Relaxed structures from a DFT study of Mo on W's site at the ⟨100⟩ edge dislocation in W (Im-3m)

They can include metastable forms and reference structures, such as a clean host or a free molecule. Learned potentials proposed many of the starting structures, and made any amorphous part.

The defect in the dipole's cell (MoW587), relaxed in PBEsol with the first 380 atoms held:
588
Lattice="33.445 0 0 0.0809 31.2054 2.2307 0 0 8.9226" pbc="T T T"
W 2.45 0.112 2.232
W 15.821 0.064 2.232
W 5.795 0.27 2.232
W 12.425 0.322 2.232
W 9.115 0.389 2.233
W 24.232 1.835 2.231
W 20.968 1.888 2.232
W 27.504 1.912 2.231
W 30.802 2.045 2.232
W 17.658 2.068 2.232
W 0.664 2.185 2.232
W 3.999 2.333 2.232
W 14.274 2.309 2.232
W 7.396 2.539 2.232
W 10.779 2.627 2.232
W 22.636 4.068 2.231
W 25.859 4.076 2.231
W 19.402 4.161 2.232
W 29.096 4.163 2.231
W 16.137 4.323 2.232
W 32.348 4.284 2.231
W 2.171 4.414 2.232
W 12.809 4.541 2.233
W 5.481 4.56 2.232
W 8.957 4.834 2.232
W 21.084 6.326 2.231
W 24.266 6.288 2.231
W 27.449 6.329 2.231
W 17.896 6.437 2.232
W 30.641 6.422 2.231
W 0.392 6.541 2.232
W 14.69 6.59 2.232
W 3.595 6.667 2.232
W 11.393 6.681 2.233
W 6.807 6.814 2.232
W 22.718 8.534 2.231
W 25.854 8.534 2.232
W 19.59 8.608 2.232
W 28.993 8.598 2.231
W 16.487 8.743 2.232
W 32.126 8.707 2.232
W 1.792 8.837 2.232
W 13.454 8.913 2.232
W 4.85 8.987 2.232
W 7.802 9.185 2.233
W 10.563 9.183 2.232
W 21.205 10.814 2.231
W 24.3 10.77 2.231
W 27.401 10.803 2.231
W 18.135 10.932 2.232
W 30.495 10.9 2.231
W 0.12 11.032 2.232
W 15.109 11.109 2.232
W 3.159 11.185 2.232
W 12.132 11.34 2.232
W 6.156 11.366 2.233
W 9.147 11.52 2.232
W 31.969 13.237 2.232
W 16.683 13.304 2.232
W 1.557 13.392 2.232
W 13.679 13.516 2.232
W 4.576 13.559 2.232
W 7.603 13.698 2.233
W 10.657 13.694 2.232
W 33.437 15.603 2.232
W 3.022 15.76 2.233
W 6.063 15.893 2.233
W 9.124 15.944 2.233
W 12.184 15.875 2.233
W 1.46 17.969 2.232
W 4.512 18.101 2.233
W 13.72 18.072 2.232
W 7.584 18.179 2.233
W 10.661 18.172 2.233
W 2.935 20.306 2.233
W 6.028 20.403 2.233
W 9.13 20.437 2.233
W 12.224 20.392 2.233
W 4.436 22.608 2.233
W 7.576 22.673 2.232
W 10.712 22.672 2.233
W 2.789 24.784 2.233
W 5.981 24.877 2.233
W 9.164 24.918 2.233
W 12.345 24.88 2.233
W 1.082 26.922 2.233
W 4.334 27.044 2.233
W 14.027 27.045 2.232
W 7.571 27.131 2.233
W 10.794 27.138 2.233
W 32.765 29.021 2.232
W 15.771 29.138 2.232
W 2.628 29.161 2.232
W 5.926 29.295 2.233
W 12.462 29.318 2.232
W 9.198 29.371 2.233
W 17.608 31.142 2.232
W 30.98 31.095 2.232
W 0.782 0.036 4.463
W 4.119 0.189 4.463
W 14.101 0.205 4.463
W 7.46 0.346 4.463
W 10.766 0.388 4.463
W 22.601 1.844 4.462
W 25.863 1.861 4.462
W 19.317 1.969 4.462
W 29.15 1.976 4.462
W 32.454 2.115 4.462
W 15.971 2.182 4.463
W 2.324 2.257 4.463
W 5.684 2.424 4.463
W 12.457 2.529 4.462
W 9.075 2.605 4.463
W 21.022 4.102 4.462
W 24.245 4.059 4.462
W 27.475 4.113 4.462
W 17.77 4.238 4.462
W 30.719 4.221 4.462
W 0.532 4.348 4.462
W 14.488 4.428 4.463
W 3.808 4.481 4.462
W 7.179 4.674 4.463
W 10.594 4.912 4.462
W 22.674 6.297 4.462
W 25.855 6.3 4.462
W 19.489 6.374 4.462
W 29.042 6.37 4.462
W 16.29 6.512 4.463
W 32.237 6.48 4.462
W 1.988 6.603 4.462
W 5.187 6.731 4.463
W 13.061 6.655 4.463
W 8.479 6.904 4.462
W 24.284 8.525 4.462
W 21.151 8.563 4.462
W 27.423 8.559 4.462
W 30.56 8.65 4.462
W 18.032 8.67 4.462
W 0.24 8.77 4.463
W 14.951 8.826 4.463
W 3.329 8.908 4.463
W 11.968 9.009 4.462
W 6.335 9.067 4.464
W 9.197 9.36 4.463
W 22.75 10.782 4.462
W 25.85 10.777 4.462
W 28.95 10.845 4.462
W 19.666 10.865 4.462
W 16.614 11.014 4.463
W 32.033 10.962 4.462
W 1.644 11.107 4.463
W 13.614 11.212 4.463
W 4.661 11.273 4.463
W 7.637 11.475 4.463
W 10.658 11.481 4.463
W 0.043 13.313 4.463
W 15.179 13.408 4.463
W 3.068 13.475 4.463
W 6.085 13.639 4.463
W 12.176 13.619 4.463
W 9.13 13.722 4.463
W 1.507 15.683 4.463
W 4.54 15.831 4.463
W 13.7 15.797 4.463
W 7.59 15.933 4.464
W 10.656 15.926 4.463
W 2.984 18.04 4.463
W 12.194 18.133 4.463
W 6.046 18.15 4.464
W 9.123 18.187 4.464
W 4.48 20.361 4.463
W 7.579 20.429 4.463
W 10.68 20.424 4.464
W 2.869 22.557 4.463
W 6.007 22.647 4.463
W 12.279 22.643 4.463
W 9.146 22.681 4.463
W 4.387 24.836 4.464
W 7.574 24.906 4.463
W 10.756 24.91 4.463
W 2.711 26.986 4.463
W 5.955 27.093 4.463
W 9.185 27.148 4.463
W 12.408 27.104 4.463
W 0.975 29.091 4.463
W 4.28 29.231 4.463
W 14.113 29.237 4.463
W 7.566 29.345 4.463
W 10.829 29.363 4.463
W 32.647 31.17 4.463
W 2.45 0.112 6.693
W 15.821 0.064 6.694
W 5.795 0.27 6.694
W 12.425 0.322 6.694
W 9.115 0.389 6.694
W 24.232 1.835 6.693
W 20.968 1.888 6.693
W 27.504 1.912 6.693
W 30.802 2.045 6.693
W 17.658 2.068 6.693
W 0.664 2.185 6.693
W 3.999 2.333 6.693
W 14.274 2.309 6.694
W 7.396 2.539 6.694
W 10.779 2.627 6.694
W 22.636 4.068 6.693
W 25.859 4.076 6.693
W 19.402 4.161 6.693
W 29.096 4.163 6.693
W 16.137 4.323 6.693
W 32.348 4.284 6.693
W 2.171 4.414 6.693
W 12.809 4.541 6.694
W 5.481 4.56 6.694
W 8.957 4.834 6.694
W 21.084 6.326 6.693
W 24.266 6.288 6.693
W 27.449 6.329 6.693
W 17.896 6.437 6.693
W 30.641 6.422 6.693
W 0.392 6.541 6.693
W 14.69 6.59 6.693
W 3.595 6.667 6.693
W 11.393 6.681 6.694
W 6.807 6.814 6.693
W 22.718 8.534 6.693
W 25.854 8.534 6.693
W 19.59 8.608 6.693
W 28.993 8.598 6.693
W 16.487 8.743 6.693
W 32.126 8.707 6.693
W 1.792 8.837 6.693
W 13.454 8.913 6.693
W 4.85 8.987 6.694
W 7.802 9.185 6.694
W 10.563 9.183 6.694
W 21.205 10.814 6.693
W 24.3 10.77 6.692
W 27.401 10.803 6.693
W 18.135 10.932 6.693
W 30.495 10.9 6.693
W 0.12 11.032 6.693
W 15.109 11.109 6.693
W 3.159 11.185 6.693
W 12.132 11.34 6.693
W 6.156 11.366 6.694
W 9.147 11.52 6.694
W 31.969 13.237 6.693
W 16.683 13.304 6.693
W 1.557 13.392 6.693
W 13.679 13.516 6.694
W 4.576 13.559 6.694
W 7.603 13.698 6.694
W 10.657 13.694 6.694
W 33.437 15.603 6.694
W 3.022 15.76 6.694
W 6.063 15.893 6.694
W 9.124 15.944 6.694
W 12.184 15.875 6.694
W 1.46 17.969 6.694
W 4.512 18.101 6.694
W 13.72 18.072 6.694
W 7.584 18.179 6.694
W 10.661 18.172 6.694
W 2.935 20.306 6.694
W 6.028 20.403 6.694
W 9.13 20.437 6.694
W 12.224 20.392 6.694
W 4.436 22.608 6.694
W 7.576 22.673 6.694
W 10.712 22.672 6.694
W 2.789 24.784 6.694
W 5.981 24.877 6.694
W 9.164 24.918 6.694
W 12.345 24.88 6.694
W 1.082 26.922 6.694
W 4.334 27.044 6.694
W 14.027 27.045 6.694
W 7.571 27.131 6.694
W 10.794 27.138 6.694
W 32.765 29.021 6.693
W 15.771 29.138 6.694
W 2.628 29.161 6.694
W 5.926 29.295 6.694
W 12.462 29.318 6.694
W 9.198 29.371 6.694
W 17.608 31.142 6.693
W 30.98 31.095 6.693
W 0.782 0.036 8.924
W 4.119 0.189 8.924
W 14.101 0.205 8.925
W 7.46 0.346 8.925
W 10.766 0.388 8.925
W 22.601 1.844 8.924
W 25.863 1.861 8.924
W 19.317 1.969 8.924
W 29.15 1.976 8.924
W 32.454 2.115 8.924
W 15.971 2.182 8.924
W 2.324 2.257 8.924
W 5.684 2.424 8.925
W 12.457 2.529 8.924
W 9.075 2.605 8.925
W 21.022 4.102 8.924
W 24.245 4.059 8.924
W 27.475 4.113 8.924
W 17.77 4.238 8.924
W 30.719 4.221 8.924
W 0.532 4.348 8.924
W 14.488 4.428 8.925
W 3.808 4.481 8.924
W 7.179 4.674 8.924
W 10.594 4.912 8.924
W 22.674 6.297 8.924
W 25.855 6.3 8.924
W 19.489 6.374 8.924
W 29.042 6.37 8.923
W 16.29 6.512 8.924
W 32.237 6.48 8.924
W 1.988 6.603 8.924
W 5.187 6.731 8.925
W 13.061 6.655 8.925
W 8.479 6.904 8.924
W 24.284 8.525 8.924
W 21.151 8.563 8.924
W 27.423 8.559 8.924
W 30.56 8.65 8.924
W 18.032 8.67 8.924
W 0.24 8.77 8.924
W 14.951 8.826 8.924
W 3.329 8.908 8.924
W 11.968 9.009 8.924
W 6.335 9.067 8.925
W 9.196 9.36 8.925
W 22.75 10.782 8.924
W 25.85 10.777 8.924
W 28.95 10.845 8.924
W 19.666 10.865 8.924
W 16.614 11.014 8.925
W 32.033 10.962 8.924
W 1.644 11.107 8.925
W 13.614 11.212 8.924
W 4.661 11.273 8.925
W 7.637 11.475 8.925
W 10.658 11.481 8.925
W 0.043 13.313 8.925
W 15.179 13.408 8.924
W 3.068 13.475 8.924
W 6.085 13.639 8.925
W 12.176 13.619 8.925
W 9.13 13.722 8.925
W 1.507 15.683 8.924
W 4.54 15.831 8.924
W 13.7 15.797 8.924
W 7.59 15.933 8.924
W 10.656 15.926 8.924
W 2.984 18.04 8.924
W 12.194 18.133 8.924
W 6.046 18.15 8.924
W 9.123 18.187 8.924
W 4.48 20.361 8.924
W 7.579 20.429 8.924
W 10.68 20.424 8.924
W 2.869 22.557 8.924
W 6.007 22.647 8.924
W 12.279 22.643 8.924
W 9.146 22.681 8.924
W 4.387 24.836 8.924
W 7.574 24.906 8.924
W 10.756 24.91 8.924
W 2.711 26.986 8.924
W 5.955 27.093 8.924
W 9.185 27.148 8.924
W 12.408 27.104 8.924
W 0.975 29.091 8.924
W 4.28 29.231 8.924
W 14.113 29.237 8.924
W 7.566 29.345 8.924
W 10.829 29.363 8.924
W 32.647 31.17 8.924
W 22.769 13.035 2.231
W 25.846 13.028 2.231
W 19.71 13.135 2.232
W 28.917 13.105 2.231
W 21.246 15.332 2.231
W 24.306 15.263 2.231
W 27.367 15.314 2.231
W 30.407 15.447 2.232
W 18.22 15.505 2.232
W 15.21 15.702 2.232
W 22.773 17.515 2.231
W 25.827 17.51 2.231
W 28.853 17.648 2.232
W 19.752 17.692 2.231
W 31.872 17.815 2.232
W 16.747 17.903 2.232
W 24.283 19.687 2.232
W 27.273 19.841 2.23
W 21.299 19.869 2.231
W 30.27 20.022 2.232
W 18.322 20.098 2.232
W 33.309 20.174 2.232
W 15.295 20.275 2.232
W 22.872 22.026 2.226
W 25.625 22.022 2.228
W 28.577 22.22 2.232
W 19.978 22.294 2.232
W 31.637 22.37 2.232
W 1.303 22.499 2.232
W 16.944 22.464 2.232
W 13.84 22.598 2.232
W 26.619 24.391 2.231
W 22.035 24.523 2.229
W 29.833 24.54 2.232
W 18.74 24.617 2.232
W 33.037 24.666 2.232
W 15.533 24.769 2.232
W 24.47 26.37 2.232
W 27.947 26.645 2.231
W 20.621 26.665 2.231
W 31.257 26.792 2.232
W 17.293 26.884 2.232
W 22.651 28.58 2.231
W 26.033 28.666 2.231
W 19.156 28.898 2.231
W 29.429 28.874 2.232
W 24.314 30.817 2.231
W 21.004 30.885 2.232
W 27.634 30.937 2.231
W 24.307 13.019 4.462
W 21.236 13.073 4.462
W 27.384 13.056 4.462
W 18.192 13.212 4.462
W 30.446 13.166 4.462
W 22.773 15.28 4.462
W 25.84 15.273 4.462
W 19.73 15.41 4.462
W 28.889 15.375 4.462
W 31.923 15.524 4.463
W 16.715 15.604 4.462
W 24.299 17.483 4.462
W 21.254 17.588 4.462
W 27.344 17.567 4.462
W 30.361 17.732 4.463
W 18.252 17.8 4.462
W 33.387 17.894 4.462
W 15.238 17.996 4.463
W 22.772 19.726 4.462
W 25.793 19.731 4.462
W 28.768 19.934 4.462
W 19.817 19.996 4.462
W 31.785 20.1 4.462
W 1.396 20.244 4.463
W 16.816 20.193 4.462
W 13.764 20.341 4.463
W 24.234 21.845 4.462
W 27.093 22.14 4.462
W 21.466 22.199 4.463
W 30.1 22.299 4.462
W 18.48 22.381 4.462
W 33.189 22.437 4.463
W 15.398 22.537 4.463
W 24.949 24.303 4.463
W 28.241 24.475 4.462
W 20.368 24.551 4.462
W 31.44 24.603 4.463
W 1.192 24.727 4.463
W 17.139 24.695 4.462
W 13.94 24.833 4.463
W 22.834 26.294 4.463
W 26.25 26.532 4.462
W 29.62 26.726 4.463
W 18.942 26.778 4.462
W 32.897 26.858 4.463
W 15.66 26.969 4.463
W 24.354 28.601 4.462
W 20.972 28.678 4.463
W 27.745 28.783 4.462
W 31.104 28.95 4.462
W 17.459 29.025 4.462
W 22.663 30.819 4.462
W 25.969 30.86 4.462
W 19.329 31.001 4.462
W 29.31 31.017 4.462
W 22.769 13.034 6.693
W 25.846 13.028 6.693
W 19.71 13.135 6.693
W 28.917 13.105 6.693
W 21.246 15.332 6.693
W 24.306 15.263 6.693
W 27.367 15.314 6.693
W 30.407 15.446 6.693
W 18.22 15.505 6.693
W 15.21 15.702 6.693
W 22.773 17.515 6.693
W 25.827 17.51 6.693
W 28.853 17.648 6.693
W 19.752 17.692 6.693
W 31.872 17.815 6.693
W 16.747 17.903 6.693
W 24.283 19.687 6.693
W 27.273 19.841 6.693
W 21.299 19.869 6.694
W 30.27 20.022 6.693
W 18.322 20.098 6.693
W 33.309 20.174 6.693
W 15.295 20.275 6.693
W 22.872 22.026 6.698
W 25.625 22.022 6.696
W 28.577 22.22 6.692
W 19.978 22.294 6.692
W 31.637 22.37 6.693
W 1.303 22.499 6.694
W 16.944 22.464 6.693
W 13.84 22.598 6.693
W 26.619 24.391 6.694
W 22.035 24.523 6.693
W 29.833 24.54 6.693
W 18.74 24.617 6.693
W 33.037 24.666 6.693
W 15.533 24.769 6.693
W 24.469 26.37 6.693
W 27.947 26.645 6.693
W 20.621 26.665 6.693
W 31.257 26.792 6.693
W 17.293 26.884 6.693
W 22.651 28.58 6.693
W 26.033 28.666 6.693
W 19.156 28.898 6.693
W 29.429 28.874 6.693
W 24.314 30.817 6.693
W 21.004 30.885 6.693
W 27.634 30.937 6.693
W 24.307 13.019 8.923
W 21.236 13.074 8.923
W 27.384 13.057 8.923
W 18.192 13.212 8.924
W 30.446 13.167 8.924
W 22.773 15.281 8.923
W 25.839 15.274 8.923
W 19.73 15.411 8.923
W 28.889 15.376 8.923
W 31.922 15.524 8.924
W 16.715 15.604 8.924
W 24.299 17.487 8.923
W 21.256 17.592 8.923
W 27.343 17.569 8.923
W 30.362 17.732 8.924
W 18.251 17.8 8.923
W 33.387 17.894 8.924
W 15.238 17.996 8.924
W 22.776 19.735 8.923
W 25.791 19.738 8.923
W 28.768 19.935 8.924
W 19.816 19.995 8.924
W 31.785 20.101 8.924
W 1.396 20.244 8.924
W 16.816 20.193 8.923
W 13.764 20.342 8.924
Mo 24.235 21.843 8.923
W 27.094 22.14 8.923
W 21.462 22.197 8.924
W 30.1 22.299 8.924
W 18.48 22.381 8.924
W 33.189 22.437 8.924
W 15.399 22.537 8.924
W 24.944 24.292 8.924
W 28.241 24.475 8.923
W 20.369 24.551 8.923
W 31.44 24.603 8.924
W 1.193 24.727 8.924
W 17.139 24.695 8.924
W 13.94 24.833 8.924
W 22.837 26.293 8.924
W 26.244 26.527 8.924
W 29.619 26.725 8.924
W 18.942 26.778 8.923
W 32.897 26.858 8.924
W 15.66 26.968 8.924
W 24.354 28.601 8.923
W 20.973 28.677 8.924
W 27.743 28.781 8.923
W 31.104 28.95 8.924
W 17.459 29.025 8.924
W 22.663 30.819 8.923
W 25.969 30.861 8.924
W 19.329 31.001 8.924
W 29.31 31.017 8.924
